Relaxed structures: P-6m2 InSe(0001) on Fd-3m Si(111)

7 cells of InSe(0001) on 7 of Si(111), with [14-50] along [2-31]; the film is strained by −4.6% and −4.6% in the plane and +3.1% along its normal. The learned potential PET-MAD placed the film on the substrate, for up to three pairs of terminations. DFT then relaxed up to 6 Å on each side of the interface, with the rest of the substrate held and the rest of the film rigid, and the same atoms of each slab alone.

The interface (7 H, 56 In, 56 Se and 112 Si atoms), relaxed in r2SCAN+rVV10:
231
Lattice="-1.9202 9.9774 0 -7.6806 -6.6516 0 0 0 71.68" pbc="T T F"
H -5.749 -3.32 6.811
H -7.669 0.006 6.811
H -3.829 0.006 6.811
H -9.589 3.332 6.811
H -5.749 3.332 6.811
H -1.909 3.332 6.811
H -3.829 6.657 6.811
Si -5.752 -3.322 8.305
Si -7.672 0.004 8.305
Si -3.832 0.004 8.305
Si -9.592 3.33 8.305
Si -5.752 3.33 8.305
Si -1.911 3.33 8.305
Si -3.832 6.655 8.305
Si -7.673 -2.215 9.061
Si -3.833 -2.215 9.061
Si -5.753 1.111 9.061
Si -1.913 1.111 9.061
Si -7.673 4.437 9.061
Si -3.833 4.437 9.061
Si -1.912 7.763 9.061
Si -7.671 -2.214 11.41
Si -3.831 -2.214 11.41
Si -5.751 1.112 11.41
Si -1.911 1.112 11.41
Si -7.671 4.438 11.41
Si -3.831 4.438 11.41
Si -1.911 7.764 11.41
Si -7.671 -4.431 12.19
Si -5.751 -1.106 12.19
Si -1.911 -1.106 12.19
Si -7.671 2.22 12.19
Si -3.831 2.22 12.19
Si -5.751 5.546 12.19
Si -1.91 5.546 12.19
Si -7.681 -4.434 14.537
Si -5.76 -1.109 14.537
Si -1.92 -1.109 14.537
Si -7.681 2.217 14.537
Si -3.84 2.217 14.537
Si -5.76 5.543 14.537
Si -1.92 5.543 14.537
Si -5.76 -3.326 15.321
Si -7.681 0 15.321
Si -3.84 0 15.321
Si 0 0 15.321
Si -5.76 3.326 15.321
Si -1.92 3.326 15.321
Si -3.84 6.652 15.321
Si -5.76 -3.326 17.672
Si -7.681 0 17.672
Si -3.84 0 17.672
Si 0 0 17.672
Si -5.76 3.326 17.672
Si -1.92 3.326 17.672
Si -3.84 6.652 17.672
Si -7.681 -2.217 18.456
Si -3.84 -2.217 18.456
Si -5.76 1.109 18.456
Si -1.92 1.109 18.456
Si -7.681 4.434 18.456
Si -3.84 4.434 18.456
Si -1.92 7.76 18.456
Si -7.681 -2.217 20.808
Si -3.84 -2.217 20.808
Si -5.76 1.109 20.808
Si -1.92 1.109 20.808
Si -7.681 4.434 20.808
Si -3.84 4.434 20.808
Si -1.92 7.76 20.808
Si -7.681 -4.434 21.592
Si -5.76 -1.109 21.592
Si -1.92 -1.109 21.592
Si -7.681 2.217 21.592
Si -3.84 2.217 21.592
Si -5.76 5.543 21.592
Si -1.92 5.543 21.592
Si -7.681 -4.434 23.944
Si -5.76 -1.109 23.944
Si -1.92 -1.109 23.944
Si -7.681 2.217 23.944
Si -3.84 2.217 23.944
Si -5.76 5.543 23.944
Si -1.92 5.543 23.944
Si -5.76 -3.326 24.727
Si -7.681 0 24.727
Si -3.84 0 24.727
Si 0 0 24.727
Si -5.76 3.326 24.727
Si -1.92 3.326 24.727
Si -3.84 6.652 24.727
Si -5.766 -3.319 27.078
Si -7.68 0.007 27.086
Si -3.834 0.007 27.076
Si -0.007 0.006 27.076
Si -5.761 3.327 27.079
Si -1.914 3.325 27.077
Si -3.84 6.657 27.079
Si -7.688 4.436 27.845
Si -3.83 4.433 27.846
Si -7.684 -2.213 27.871
Si -3.844 -2.209 27.85
Si -5.75 1.109 27.865
Si -1.919 1.114 27.879
Si -1.922 7.771 27.86
Si -7.687 -2.213 30.235
Si -3.832 -2.201 30.203
Si -5.739 1.121 30.222
Si -1.913 1.117 30.239
Si -7.68 4.446 30.191
Si -3.832 4.436 30.195
Si -1.916 7.768 30.212
Si -7.662 2.226 30.929
Si -5.752 5.548 30.929
Si -7.662 -4.428 30.993
Si -5.761 -1.1 30.964
Si -1.913 -1.11 30.988
Si -3.832 2.236 31.007
Si -1.928 5.556 30.979
Se -5.698 5.457 33.205
Se -7.77 -4.551 33.339
Se -5.749 -1.137 33.33
Se -2.086 -1.144 33.309
Se -7.7 2.26 33.287
Se -3.752 2.33 33.346
Se -1.936 5.682 33.316
In -5.682 1.164 34.731
In -7.784 -2.288 34.757
In -3.988 -2.483 35.038
In -7.611 4.486 34.982
In -2.004 8.111 34.986
In -2.026 0.95 35.22
In -3.735 4.645 35.164
In -7.45 -6.191 37.366
In -3.296 -0.901 37.403
In -2.756 2.862 37.398
In -5.778 5.243 37.375
In -2.244 6.615 37.433
In -6.863 -2.381 37.466
In -6.338 1.441 37.484
Se -6.056 -4.427 38.816
Se -5.508 -0.626 38.816
Se -1.942 0.799 38.816
Se -8.525 1.749 38.816
Se -4.959 3.174 38.816
Se -1.393 4.6 38.816
Se -4.41 6.975 38.816
Se -7.428 -6.164 42.016
Se -6.879 -2.363 42.016
Se -3.313 -0.938 42.016
Se -6.33 1.437 42.016
Se -2.764 2.863 42.016
Se -5.782 5.238 42.016
Se -2.216 6.664 42.016
In -4.684 -2.681 43.382
In -7.701 -0.305 43.382
In -4.135 1.12 43.382
In -0.569 2.546 43.382
In -7.153 3.496 43.382
In -3.587 4.921 43.382
In -3.038 8.722 43.382
In -4.685 -2.685 46.158
In -7.703 -0.309 46.158
In -4.137 1.116 46.158
In -0.571 2.541 46.158
In -7.154 3.491 46.158
In -3.588 4.917 46.158
In -3.039 8.718 46.158
Se -7.428 -6.169 47.526
Se -6.879 -2.368 47.526
Se -3.313 -0.942 47.526
Se -6.331 1.433 47.526
Se -2.765 2.858 47.526
Se -5.782 5.234 47.526
Se -2.216 6.659 47.526
Se -6.057 -4.423 50.724
Se -5.509 -0.622 50.724
Se -1.943 0.803 50.724
Se -8.526 1.753 50.724
Se -4.96 3.179 50.724
Se -1.394 4.604 50.724
Se -4.412 6.98 50.724
In -7.428 -6.166 52.091
In -6.88 -2.365 52.091
In -3.314 -0.94 52.091
In -6.331 1.436 52.091
In -2.765 2.861 52.091
In -5.782 5.237 52.091
In -2.216 6.662 52.091
In -7.429 -6.17 54.866
In -6.88 -2.369 54.866
In -3.314 -0.944 54.866
In -6.331 1.432 54.866
In -2.765 2.857 54.866
In -5.783 5.233 54.866
In -2.217 6.658 54.866
Se -6.056 -4.427 56.234
Se -5.508 -0.626 56.234
Se -1.942 0.799 56.234
Se -8.525 1.749 56.234
Se -4.959 3.174 56.234
Se -1.393 4.6 56.234
Se -4.41 6.975 56.234
Se -7.428 -6.164 59.434
Se -6.879 -2.363 59.434
Se -3.313 -0.938 59.434
Se -6.33 1.437 59.434
Se -2.764 2.863 59.434
Se -5.782 5.238 59.434
Se -2.216 6.664 59.434
In -4.684 -2.681 60.8
In -7.701 -0.305 60.8
In -4.135 1.12 60.8
In -0.569 2.546 60.8
In -7.153 3.496 60.8
In -3.587 4.921 60.8
In -3.038 8.722 60.8
In -4.674 -2.682 63.572
In -7.691 -0.307 63.572
In -4.125 1.119 63.572
In -0.559 2.544 63.572
In -7.143 3.494 63.572
In -3.577 4.92 63.572
In -3.028 8.72 63.572
Se -7.416 -6.168 64.939
Se -6.867 -2.367 64.939
Se -3.301 -0.941 64.939
Se -6.319 1.434 64.939
Se -2.753 2.86 64.939
Se -5.77 5.235 64.939
Se -2.204 6.661 64.939

The strained slab of P-6m2 InSe(0001) alone (56 In and 56 Se atoms), relaxed in r2SCAN+rVV10:
112
Lattice="-1.9202 9.9774 0 -7.6806 -6.6516 0 0 0 44.8" pbc="T T F"
Se -6.022 -4.378 6.585
Se -5.475 -0.578 6.586
Se -1.908 0.848 6.586
Se -8.491 1.798 6.586
Se -4.927 3.222 6.586
Se -1.36 4.648 6.587
Se -4.377 7.024 6.587
In -7.395 -6.12 7.955
In -6.846 -2.32 7.955
In -3.281 -0.894 7.955
In -6.298 1.48 7.955
In -2.733 2.905 7.955
In -5.749 5.281 7.954
In -2.183 6.707 7.955
In -7.402 -6.12 10.728
In -6.854 -2.32 10.728
In -3.288 -0.894 10.727
In -6.305 1.482 10.729
In -2.74 2.906 10.728
In -5.757 5.282 10.727
In -2.191 6.707 10.728
Se -6.032 -4.377 12.091
Se -5.483 -0.577 12.091
Se -1.917 0.849 12.091
Se -8.5 1.799 12.091
Se -4.934 3.224 12.091
Se -1.368 4.65 12.091
Se -4.386 7.025 12.091
Se -7.403 -6.114 15.291
Se -6.854 -2.313 15.291
Se -3.288 -0.888 15.291
Se -6.305 1.487 15.291
Se -2.739 2.913 15.291
Se -5.757 5.288 15.291
Se -2.191 6.714 15.291
In -4.659 -2.631 16.658
In -7.677 -0.255 16.658
In -4.111 1.17 16.658
In -0.545 2.596 16.658
In -7.128 3.546 16.658
In -3.562 4.971 16.658
In -3.013 8.772 16.658
In -4.66 -2.635 19.433
In -7.678 -0.259 19.433
In -4.112 1.166 19.433
In -0.546 2.591 19.433
In -7.129 3.541 19.433
In -3.563 4.967 19.433
In -3.014 8.768 19.433
Se -7.403 -6.119 20.802
Se -6.854 -2.318 20.802
Se -3.288 -0.892 20.802
Se -6.306 1.483 20.802
Se -2.74 2.909 20.802
Se -5.757 5.284 20.802
Se -2.191 6.709 20.802
Se -6.033 -4.373 24
Se -5.484 -0.572 24
Se -1.918 0.853 24
Se -8.501 1.803 24
Se -4.935 3.229 24
Se -1.369 4.654 24
Se -4.387 7.03 24
In -7.404 -6.116 25.366
In -6.855 -2.315 25.366
In -3.289 -0.89 25.366
In -6.306 1.486 25.366
In -2.74 2.911 25.366
In -5.758 5.287 25.366
In -2.192 6.712 25.366
In -7.404 -6.12 28.141
In -6.855 -2.319 28.141
In -3.289 -0.894 28.141
In -6.307 1.482 28.141
In -2.741 2.907 28.141
In -5.758 5.283 28.141
In -2.192 6.708 28.141
Se -6.032 -4.377 29.509
Se -5.483 -0.577 29.509
Se -1.917 0.849 29.509
Se -8.5 1.799 29.509
Se -4.934 3.224 29.509
Se -1.368 4.65 29.509
Se -4.386 7.025 29.509
Se -7.403 -6.114 32.709
Se -6.854 -2.313 32.709
Se -3.288 -0.888 32.709
Se -6.305 1.487 32.709
Se -2.739 2.913 32.709
Se -5.757 5.288 32.709
Se -2.191 6.714 32.709
In -4.659 -2.631 34.075
In -7.677 -0.255 34.075
In -4.111 1.17 34.075
In -0.545 2.596 34.075
In -7.128 3.546 34.075
In -3.562 4.971 34.075
In -3.013 8.772 34.075
In -4.649 -2.632 36.847
In -7.666 -0.257 36.847
In -4.1 1.169 36.847
In -0.534 2.594 36.847
In -7.118 3.544 36.847
In -3.552 4.97 36.847
In -3.003 8.771 36.847
Se -7.391 -6.117 38.215
Se -6.842 -2.317 38.215
Se -3.276 -0.891 38.215
Se -6.294 1.484 38.215
Se -2.728 2.91 38.215
Se -5.745 5.285 38.215
Se -2.179 6.711 38.215
